Relaxed structures: amorphous Hf80Mg20 oxynitride with 41% N

A learned potential made each cell by melting and quenching, and DFT then relaxed it at 0 K.

A cell of the glass, with its volume free (Hf31Mg8N24O34), relaxed in r2SCAN+rVV10:
97
Lattice="10.6733 0 0 0 10.6733 0 0 0 10.6733" pbc="T T T"
O 5.261 0.903 0.135
N 0.915 2.253 0.167
N 10.037 7.936 0.255
O 3.303 4.183 0.427
O 5.105 6.128 0.404
Hf 1.317 4.268 0.522
Hf 1.485 7.863 0.62
Hf 9.406 9.987 0.574
N 7.604 6.229 0.85
Hf 3.802 9.894 1.047
N 6.249 3.212 1.11
O 8.783 1.427 1.187
N 9.644 4.117 1.175
O 1.074 6.092 1.783
O 0.399 10.247 1.862
Hf 1.249 1.492 2.117
Hf 5.145 1.642 2.132
Hf 5.271 4.877 2.059
Hf 8.544 7.497 2.086
N 3.13 0.834 2.243
Hf 7.985 3.158 2.306
N 2.984 8.447 2.262
O 1.53 3.549 2.614
N 8.592 9.537 2.571
O 5.357 10.004 2.705
O 4.362 3.25 3.098
Hf 10.554 4.846 3.129
O 6.745 7.561 3.214
N 3.965 5.991 3.393
N 6.827 1.638 3.477
N 6.76 4.489 3.472
Mg 1.983 7.079 3.478
Hf 4.695 7.922 3.598
N 9.248 6.39 3.657
Mg 2.57 9.958 3.696
Hf 10.224 9.979 3.826
Hf 7.11 10.272 3.802
O 9.323 3.45 3.884
N 0.419 1.149 4.096
Hf 2.86 4.302 4.123
N 1.202 5.559 4.605
Hf 7.347 6.074 4.601
N 0.708 8.484 4.593
Mg 9.204 1.822 4.873
Hf 6.158 3.026 5.127
O 8.728 10.588 5.107
N 3.564 8.412 5.222
O 2.622 0.118 5.434
O 5.763 6.979 5.531
O 6.174 9.546 5.472
O 2.31 3.076 5.599
Hf 10.306 6.797 5.552
O 4.472 4.457 5.69
O 8.336 7.334 5.972
Hf 1.239 1.472 6.089
O 7.756 2.328 6.094
N 4.926 1.732 6.19
O 7.225 4.751 6.29
Hf 4.477 10.436 6.342
Hf 4.007 6.419 6.396
Hf 1.675 8.982 6.422
O 10.127 5.184 6.808
O 10.094 2.181 6.854
O 0.34 10.454 6.932
Hf 6.745 8.178 6.988
Hf 3.703 3.094 7.233
Hf 8.843 3.759 7.158
O 2.599 7.443 7.397
O 0.172 7.703 7.361
Hf 9.035 0.407 7.687
O 2.914 4.999 7.749
O 2.995 9.963 7.739
O 8.224 9.288 7.794
O 2.265 1.87 7.924
O 5.472 9.549 7.978
Mg 6.577 5.181 8.119
Mg 1.255 6.086 8.19
N 5.218 6.821 8.229
N 5.143 3.754 8.684
O 7.892 6.759 8.804
Mg 9.484 8.126 8.755
N 7.657 1.256 8.991
Hf 3.6 8.485 8.972
N 8.236 3.898 9.17
Mg 1.542 0.636 9.367
N 10.103 0.301 9.506
O 0.31 5.075 9.619
Hf 3.948 5.345 9.604
Mg 6.4 10.324 9.623
Hf 6.318 2.568 9.818
N 2.492 6.823 9.904
Hf 9.55 2.24 10.248
Hf 6.521 7.376 10.245
Hf 9.077 5.437 10.316
N 2.371 9.573 10.33
O 5.041 8.822 10.452
O 7.615 9.092 10.618

A cell of the glass, with its volume free (Hf32Mg8N24O36), relaxed in r2SCAN+rVV10:
100
Lattice="10.8214 0 0 0 10.8214 0 0 0 10.8214" pbc="T T T"
O 9.901 5.673 0.37
N 2.42 9.154 0.479
N 9.84 2.809 0.694
Hf 1.064 2.498 0.827
N 3.762 5.647 0.905
Hf 4.313 7.631 0.866
N 6.266 6.856 1.071
Hf 1.02 7.865 1.053
N 7.595 0.259 1.235
Mg 8.769 9.173 1.18
Hf 5.83 4.896 1.318
O 7.788 4.167 1.654
Hf 3.021 10.588 1.908
O 10.546 8.979 2.08
N 4.593 0.923 2.254
O 1.382 1.086 2.287
Hf 8.616 1.711 2.329
Hf 9.992 4.644 2.263
O 4.598 9.115 2.334
N 1.187 4.073 2.497
O 4.553 3.996 2.724
Hf 2.903 5.277 2.749
N 1.98 7.178 2.728
Hf 6.178 10.464 2.71
O 7.645 8.81 2.754
Mg 7.55 6.871 3.068
O 9.508 6.333 3.152
O 9.264 0.232 3.545
N 6.916 1.884 3.54
Mg 0.377 10.41 3.488
N 9.569 3.141 3.628
O 4.389 6.642 3.611
Hf 4.846 2.257 3.676
O 2.437 9.939 3.714
Mg 0.16 7.376 3.832
O 6.771 5.257 3.876
Hf 0.874 2.773 4.233
Hf 3.108 8.084 4.361
Hf 8.563 9.369 4.538
O 2.89 2.413 4.591
Hf 7.775 3.468 4.662
O 6.461 10.126 4.698
N 10.525 9.018 4.97
O 0.652 0.899 5.105
Hf 5.302 5.656 5.198
O 7.584 7.555 5.175
O 3.388 4.892 5.282
O 1.568 6.96 5.286
O 4.719 1.093 5.428
O 5.646 3.573 5.446
Mg 2.696 0.376 5.489
N 0.689 3.897 5.846
O 8.769 4.858 5.939
O 4.662 7.551 6.007
O 2.666 9.23 6.132
N 8.356 2.141 6.222
Mg 6.307 8.769 6.221
Hf 6.594 0.794 6.316
Hf 9.975 0.613 6.463
Hf 3.879 2.966 6.456
N 8.255 10.138 6.519
Hf 1.853 5.356 6.644
Hf 0.722 8.509 6.631
Hf 8.213 6.56 6.809
O 6.377 5.489 7.092
Hf 9.822 3.629 7.151
O 2.795 1.483 7.362
N 9.937 7.447 7.518
N 5.367 10.039 7.526
O 10.732 1.968 7.807
N 5.533 2.095 7.797
Hf 3.881 8.345 7.81
N 0.011 10.05 7.828
N 3.208 4.334 7.905
O 2.106 7.125 7.877
O 7.158 7.941 7.855
Hf 6.573 3.782 8.244
O 0.311 4.882 8.28
Hf 8.858 9.213 8.376
Hf 4.297 0.549 8.528
Mg 1.693 2.595 8.629
O 2.88 9.849 8.675
N 8.474 3.296 8.811
O 8.495 0.341 9.092
O 8.44 6.008 9.133
Hf 10.498 6.499 9.321
Mg 9.769 1.714 9.593
N 4.551 7.337 9.571
Hf 1.167 10.032 9.621
Hf 3.005 5.388 9.762
Hf 6.654 7.023 9.76
N 1.008 1.101 10.135
N 6.301 4.593 10.133
O 10.55 8.508 10.129
N 7.654 8.811 10.218
Hf 6.922 10.69 10.234
O 4.962 0.244 10.362
O 2.164 3.622 10.368
O 1.442 6.447 10.396
Hf 8.476 4.327 10.54

A cell of the glass, with its volume free (Hf31Mg8N24O34), relaxed in r2SCAN+rVV10:
97
Lattice="10.7277 0 0 0 10.7277 0 0 0 10.7277" pbc="T T T"
N 0.471 9.166 0.066
Hf 9.503 1.81 0.317
N 0.867 6.032 0.265
Hf 1.602 0.191 0.385
O 8.946 5.608 0.513
O 3.376 6.794 0.608
Hf 6.689 0.224 0.761
O 3.143 4.163 0.753
N 7.202 7.81 0.766
Hf 4.903 8.186 0.798
O 10.695 3.416 0.911
O 5.474 1.843 0.958
Hf 1.582 7.811 1.134
Mg 9.283 8.77 1.054
O 3.09 9.417 1.098
O 2.777 1.566 1.415
O 6.768 4.687 1.693
O 0.116 0.828 1.854
O 7.979 1.401 1.958
Hf 10.418 5.294 1.963
O 5.533 9.916 2.021
Hf 3.215 5.439 2.349
Mg 1.251 2.612 2.365
O 0.025 7.563 2.395
Mg 3.804 0.238 2.567
Hf 5.848 3.171 2.553
N 5.135 7.14 2.567
O 1.458 4.718 2.891
N 8.536 9.27 2.937
O 2.541 7.306 3.012
Hf 7.151 7.514 2.986
Hf 9.349 0.349 3.246
O 8.879 6.319 3.187
N 4.313 4.156 3.429
N 9.911 3.609 3.506
Mg 6.49 10.509 3.609
O 5.158 1.311 3.871
Hf 4.073 8.094 4.074
Hf 8.38 4.656 4.241
O 3.221 9.934 4.231
O 1.749 2.139 4.26
N 6.777 3.494 4.332
Hf 10.188 8.217 4.308
O 6.143 8.812 4.489
N 0.005 10.266 4.643
O 6.861 6.155 4.791
N 8.016 0.58 4.92
Mg 3.484 2.037 5.123
Hf 0.48 3.374 5.086
Hf 5.208 4.906 5.117
N 1.096 7.922 5.548
Hf 6.44 1.87 5.561
N 4.008 6.687 5.575
O 8.723 7.933 5.685
Hf 1.776 9.863 5.824
O 1.732 4.645 5.854
O 9.029 4.886 6.127
O 4.781 3.174 6.151
Hf 7.253 9.542 6.188
Hf 9.806 0.534 6.323
Hf 2.152 6.419 6.354
O 2.912 0.905 6.703
N 5.904 0.25 6.796
N 10.43 2.42 6.762
Hf 7.703 6.394 6.818
O 5.836 5.489 7.112
O 7.318 2.703 7.193
O 3.625 8.987 7.322
N 0.573 10.369 7.42
N 6.684 8.082 7.49
Hf 4.79 7.331 7.643
N 8.487 10.431 7.691
Hf 4.252 0.084 8.028
Hf 9.083 3.642 7.979
Mg 5.615 3.652 7.972
Mg 1.45 1.549 8.093
O 2.969 6.357 8.191
Hf 7.182 1.032 8.632
O 10.698 4.628 8.718
N 8.108 5.545 8.697
O 5.186 1.872 8.793
O 2.686 3.533 9.128
Hf 10.153 10.004 9.123
O 9.261 8.076 9.154
Hf 7.221 8.57 9.482
O 2.958 0.741 9.565
N 8.31 2.548 9.572
Hf 9.956 6.228 9.673
N 5.392 7.071 9.698
N 5.852 10.172 9.709
N 0.282 1.143 9.824
N 5.316 4.279 9.911
Hf 3.666 5.411 9.857
Mg 1.123 4.025 10.202
Hf 3.951 2.46 10.391
Hf 6.885 5.52 10.528
N 8.465 10.485 10.463

A cell of the glass, with its volume free (Hf31Mg8N24O34), relaxed in r2SCAN+rVV10:
97
Lattice="10.6756 0 0 0 10.6756 0 0 0 10.6756" pbc="T T T"
Hf 3.248 1.989 0.106
Mg 1.525 4.531 0.052
O 5.418 3.28 0.225
Hf 5.305 9.547 0.202
O 5.04 0.912 0.426
O 7.749 1.954 0.386
Hf 2.802 7.761 0.381
Hf 0.795 0.026 0.488
Hf 8.327 10.409 0.595
Hf 7.918 7.234 0.87
Hf 9.131 3.432 0.951
N 5.088 6.163 1.217
N 2.792 3.498 1.328
O 2.063 6.083 1.284
O 10.674 4.599 1.417
N 2.278 0.872 1.592
N 6.863 8.914 1.584
O 10.435 2.006 1.718
N 3.981 8.919 1.692
Hf 6.243 2.293 1.897
O 9.951 10.067 1.862
O 9.473 6.988 2.148
Hf 3.709 5.061 2.309
O 7.797 0.751 2.434
O 7.91 3.501 2.635
Hf 1.679 2.538 2.769
Hf 5.272 7.703 2.801
Hf 0.404 5.889 2.877
Mg 3.569 10.67 2.884
O 1.22 7.708 3.105
O 5.372 0.969 3.153
Mg 10.126 8.62 3.214
N 5.246 3.775 3.274
Hf 9.712 0.981 3.388
O 6.964 6.595 3.474
O 1.88 4.538 3.628
N 3.754 6.538 3.926
Hf 6.945 4.657 4.021
Hf 6.902 10.457 4.036
N 2.958 1.785 4.233
O 0.23 10.317 4.305
N 0.247 2.29 4.406
O 8.426 8.889 4.352
N 5.653 8.86 4.502
O 2.978 9.796 4.629
O 10.169 5.445 4.831
Hf 2.382 7.931 4.759
Hf 4.789 2.357 4.903
N 8.516 0.709 5.031
Mg 3.089 4.921 5.116
O 6.825 3.175 5.42
O 0.456 8.137 5.444
Hf 1.609 0.767 5.456
Hf 7.162 7.608 5.49
N 5.851 0.722 5.817
Hf 0.152 3.681 5.826
O 6.871 5.668 5.899
Hf 9.625 9.727 6.021
Hf 4.684 9.73 6.119
N 4.071 3.659 6.449
O 1.642 5.327 6.483
Hf 7.66 1.674 6.592
Hf 10.542 6.73 6.793
O 3.324 8.114 6.772
O 1.376 2.407 6.865
N 8.761 7.957 6.894
O 3.191 0.261 7.021
Mg 5.973 4.281 6.977
N 9.415 2.907 7.107
N 6.057 8.518 7.147
N 0.485 10.58 7.118
O 8.405 10.641 7.568
Mg 3.03 2.073 7.757
Hf 3.085 4.897 7.999
O 0.86 7.992 7.986
O 6.901 3.004 8.236
Hf 10.658 1.45 8.388
O 5.155 5.459 8.372
Hf 4.68 7.562 8.368
Hf 2.018 9.594 8.393
N 10.125 5.739 8.53
Hf 7.684 8.882 8.478
Hf 8.876 4.252 8.692
N 2.771 3.481 9.263
O 3.015 6.471 9.342
N 1.781 0.9 9.443
N 3.866 9.054 9.467
Mg 10.533 7.574 9.611
Mg 6.408 1.788 9.694
O 6.87 10.444 9.701
O 10.077 3.152 9.801
O 6.253 7.625 9.758
O 9.792 0.454 9.987
N 8.806 8.453 10.232
Hf 5.847 5.14 10.324
N 1.261 8.86 10.453
N 7.872 5.057 10.583

A cell of the glass, with its volume free (Hf32Mg7N24O35), relaxed in r2SCAN+rVV10:
98
Lattice="10.768 0 0 0 10.768 0 0 0 10.768" pbc="T T T"
O 9.729 10.487 0.139
Hf 4.174 6.308 0.396
O 4.138 1.909 0.53
Hf 1.089 6.467 0.617
O 1.773 2.897 0.777
N 6.683 9.964 0.899
N 6.773 2.022 1.106
O 9.404 2.447 1.22
N 8.411 7.476 1.273
O 10.629 5.044 1.358
Hf 9.841 8.949 1.438
N 4.737 4.528 1.522
O 3.604 10.279 1.745
O 7.605 4.908 1.767
N 2.634 7.033 1.762
Mg 1.809 0.297 1.924
Hf 5.312 0.527 1.851
O 5.458 7.264 1.948
Hf 3.431 3.075 2.062
Hf 0.231 3.215 2.195
Mg 3.887 8.491 2.247
O 0.054 7.297 2.301
Hf 6.944 8.659 2.419
Hf 7.885 2.945 2.6
O 0.619 9.69 2.643
Hf 9.252 5.991 2.737
O 1.985 4.063 3.064
Hf 5.872 5.456 3.081
O 8.79 9.443 3.142
O 0.511 1.435 3.176
N 4.166 1.666 3.391
N 9.544 4.059 3.633
N 5.88 10.071 3.591
O 7.382 6.812 3.709
Hf 1.364 7.897 3.797
O 6.417 3.661 3.902
O 8.527 1.489 3.963
O 3.243 8.727 4.054
Hf 10.198 10.696 4.215
O 4.399 5.827 4.366
O 9.843 6.992 4.485
Hf 4.106 10.602 4.691
Hf 2.629 4.844 4.758
Mg 7.139 0.426 4.963
Mg 5.029 2.705 4.971
O 0.65 9.286 5.148
N 1.662 6.508 5.327
Hf 8.157 8.01 5.309
Hf 9.612 2.783 5.368
O 0.812 3.824 5.511
Mg 4.168 7.467 5.534
O 2.511 0.703 5.631
N 8.565 9.965 5.712
O 5.411 0.918 5.968
Hf 10.461 5.746 6.024
O 6.213 7.796 6.027
N 10.646 1.131 6.054
N 3.47 3.532 6.066
O 3.621 9.283 6.433
O 7.777 1.838 6.609
Hf 1.804 2.368 6.614
N 8.663 6.813 6.845
Hf 1.584 9.973 6.822
N 9.514 4.055 6.963
O 6.423 4.641 7.058
Hf 9.137 0.23 7.35
Hf 6.52 6.536 7.55
Mg 4.651 4.16 7.578
N 4.226 6.478 7.578
Mg 7.774 3.49 7.669
N 0.369 6.142 7.92
Hf 5.98 1.153 7.984
N 10.366 9.499 8.012
Hf 2.287 5.634 8.148
O 1.812 0.83 8.178
Hf 3.943 8.485 8.323
N 1.692 3.559 8.465
Hf 9.598 7.41 8.574
N 2.075 8.797 8.587
O 5.073 10.225 8.641
N 4.549 2.484 8.841
Hf 10.388 4.039 8.792
N 7.612 0.086 8.879
O 9.73 2.127 9.149
N 7.48 7.584 9.174
O 7.133 2.647 9.289
Hf 2.569 2.04 9.749
N 9.269 5.501 9.722
Hf 0.73 9.901 9.676
Hf 6.544 9.313 9.793
O 5.884 5.255 9.996
N 2.537 5.763 10.103
O 4.807 8.027 10.152
Hf 8.401 1.333 10.494
O 0.143 8.106 10.521
Hf 5.633 3.228 10.558
O 1.755 0.452 10.745
Hf 7.68 6.105 10.691

A cell of the glass, with its volume free (Hf31Mg8N24O34), relaxed in r2SCAN+rVV10:
97
Lattice="10.6804 0 0 0 10.6804 0 0 0 10.6804" pbc="T T T"
N 0.697 2.18 0
O 6.589 3.984 0.008
O 5.121 6.413 0.036
O 3.826 2.897 0.392
Hf 9.642 8.119 0.35
O 5.844 8.834 0.452
Hf 7.113 10.43 0.484
Hf 1.305 0.3 0.578
O 5.488 0.991 0.747
Mg 1.973 3.557 0.836
Mg 2.104 7.185 0.886
Hf 4.876 4.56 0.969
Hf 9.441 2.166 1.073
Hf 8.215 5.125 1.317
O 8.476 9.241 1.708
Hf 5.156 7.572 1.817
O 0.531 7.985 1.779
O 7.773 0.981 2.078
Hf 4.209 1.656 2.124
O 3.328 8.321 2.113
N 2.414 0.604 2.291
N 10.466 0.875 2.311
O 6.564 5.933 2.27
N 8.55 3.463 2.61
O 4.133 5.695 2.605
O 2.171 3.257 2.745
N 5.395 3.308 2.678
N 9.432 6.06 2.734
Mg 7.867 7.357 3.348
O 6.239 8.411 3.261
O 4.811 0.237 3.45
Hf 9.022 10.469 3.439
Hf 7.078 2.308 3.483
Hf 2.977 9.758 3.534
Hf 1.055 1.796 3.71
Mg 2.782 4.791 3.749
Hf 0.201 7.391 3.694
Hf 5.675 5.062 4.106
Hf 9.157 4.594 4.315
N 9.293 8.575 4.386
N 7.436 0.526 4.635
O 1.763 6.23 4.551
N 1.505 8.768 4.651
Hf 5.995 9.739 4.828
O 7.429 5.82 4.866
O 2.22 0.69 4.999
O 10.244 0.759 4.96
N 0.137 3.506 4.951
O 4.132 8.917 5.035
O 8.228 2.955 5.28
N 5.7 3.238 5.337
N 4.559 6.09 5.464
O 2.777 3.968 5.557
O 10.07 6.145 5.639
Hf 2.892 7.579 5.878
O 6.928 8.347 6.016
Hf 0.696 10.107 6.063
Hf 1.133 4.915 6.207
O 5.338 0.3 6.333
Hf 8.87 7.709 6.273
Hf 6.743 1.715 6.372
Mg 3.451 0.615 6.479
Hf 9.876 2.531 6.662
Hf 4.344 3.759 6.76
Hf 5.98 6.682 6.882
N 10.093 8.951 7.328
N 2.447 9.41 7.288
O 8.347 1.284 7.541
N 0.295 0.945 7.614
N 2.095 6.424 7.585
N 3.426 2.222 7.802
N 0.652 3.734 7.822
O 7.818 6.69 7.822
O 8.675 3.905 7.873
O 5.029 5.136 8.084
O 6.02 2.547 8.215
N 4.965 7.81 8.194
Hf 0.952 8.172 8.617
Hf 1.548 2.054 8.697
Hf 9.413 10.55 8.763
Hf 3.85 9.447 8.869
Mg 8.959 5.651 9.037
Hf 3.718 6.305 9.121
O 5.507 10.604 9.102
Mg 1.052 5.172 9.249
Hf 7.715 2.933 9.276
Hf 4.578 1.612 9.54
N 10.602 6.777 9.661
Mg 6.688 7.718 9.655
O 8.124 9.2 9.69
N 2.84 0.461 9.847
O 2.723 8.083 9.885
N 0.137 9.61 10.058
N 8.437 1.205 10.202
O 9.166 3.999 10.551
N 2.617 5.285 10.624
O 8.11 6.681 10.663
